Relaxed crystal structures

LuPaO4 (R-3m), relaxed in r2SCAN:
{"group": "R-3m", "cell": {"a": 3.836, "c": 17.898}, "sites": [["Pa", "3a", 0, 0, 0], ["Lu", "3b", 0, 0, 0.5], ["O", "6c", 0, 0, 0.3708], ["O", "6c", 0, 0, 0.1211]]}

BiPaO4 (R-3m), relaxed in r2SCAN:
{"group": "R-3m", "cell": {"a": 3.897, "c": 18.864}, "sites": [["Pa", "3a", 0, 0, 0], ["Bi", "3b", 0, 0, 0.5], ["O", "6c", 0, 0, 0.3667], ["O", "6c", 0, 0, 0.1161]]}

PaSbO4 (Cm), relaxed in r2SCAN:
{"group": "Cm", "cell": {"a": 6.848, "b": 3.795, "c": 6.789, "beta": 110.47}, "sites": [["Pa", "2a", 0, 0, 0], ["Sb", "2a", 0.4449, 0, 0.5111], ["O", "2a", 0.1353, 0, 0.3432], ["O", "2a", 0.3631, 0, 0.0873], ["O", "2a", 0.6222, 0, 0.8894], ["O", "2a", 0.8889, 0, 0.6452]]}

InPaO4 (R-3m), relaxed in r2SCAN:
{"group": "R-3m", "cell": {"a": 3.774, "c": 18.303}, "sites": [["Pa", "3a", 0, 0, 0], ["In", "3b", 0, 0, 0.5], ["O", "6c", 0, 0, 0.3701], ["O", "6c", 0, 0, 0.1218]]}
